Relaxed structures from a DFT study of the gas-phase reaction MoH2Cp2 + Si(O)(OSiH3)2 → MoH(OSiH(OSiH3)2)Cp2; second reactant: a molecular model of a silanone, surface modeled: silica

They can include metastable forms and fragments. Learned potentials proposed many of the starting structures.

A free molecule (10 C, 18 H, 1 Mo, 3 O and 3 Si atoms, singlet), relaxed in ωB97X-D3(BJ):
35
pbc="F F F"
Mo 1.044 -0.037 0.617
C 1.208 -2.067 1.7
H 1.996 -2.794 1.516
C -0.073 -2.058 1.108
H -0.4 -2.706 0.299
C -0.818 -0.962 1.608
H -1.833 -0.704 1.317
C -0.008 -0.274 2.571
H -0.322 0.565 3.188
C 1.243 -0.967 2.629
H 2.056 -0.75 3.316
C 3.256 0.418 0.134
H 4.013 -0.347 -0.027
C 2.509 1.076 -0.866
H 2.506 0.81 -1.921
C 1.632 2.009 -0.264
H 0.926 2.648 -0.79
C 1.849 1.977 1.153
H 1.384 2.633 1.886
C 2.861 0.995 1.393
H 3.314 0.773 2.355
H -0.318 0.811 0.206
O 0.704 -0.892 -1.242
Si -0.598 -0.732 -2.136
H -0.383 -1.325 -3.473
O -1.889 -1.497 -1.439
Si -3.514 -1.519 -1.559
H -3.968 -2.837 -2.076
H -4 -0.451 -2.474
H -4.108 -1.306 -0.212
O -1.074 0.824 -2.408
Si -2.061 1.906 -1.69
H -3.035 2.421 -2.687
H -1.281 3.059 -1.169
H -2.817 1.3 -0.56

The reactants' complex (10 C, 18 H, 1 Mo, 3 O and 3 Si atoms, singlet), relaxed in ωB97X-D3(BJ):
35
pbc="F F F"
Mo 0.902 0.065 0.858
C 1.478 1.085 -1.1
H 0.956 0.905 -2.038
C 1.204 2.103 -0.127
H 0.386 2.817 -0.184
C 2.171 2.02 0.911
H 2.234 2.67 1.781
C 3.019 0.921 0.625
H 3.854 0.585 1.237
C 2.594 0.349 -0.618
H 3.056 -0.495 -1.126
C 1.448 -2.13 0.762
H 2.116 -2.519 -0.003
C 1.834 -1.656 2.059
H 2.848 -1.609 2.452
C 0.659 -1.274 2.751
H 0.61 -0.877 3.762
C -0.444 -1.473 1.876
H -1.484 -1.24 2.093
C 0.035 -2.035 0.646
H -0.552 -2.351 -0.214
H 0.637 0.952 2.226
H -0.641 0.762 0.828
O -0.826 -0.757 -2.037
Si -1.219 0.106 -0.816
O -2.538 -0.46 0.018
Si -3.55 -1.577 -0.647
H -4.079 -1.149 -1.964
H -4.687 -1.732 0.302
H -2.882 -2.899 -0.774
O -1.55 1.69 -1.185
Si -1.833 2.16 -2.739
H -0.594 2.079 -3.559
H -2.245 3.589 -2.678
H -2.915 1.375 -3.38
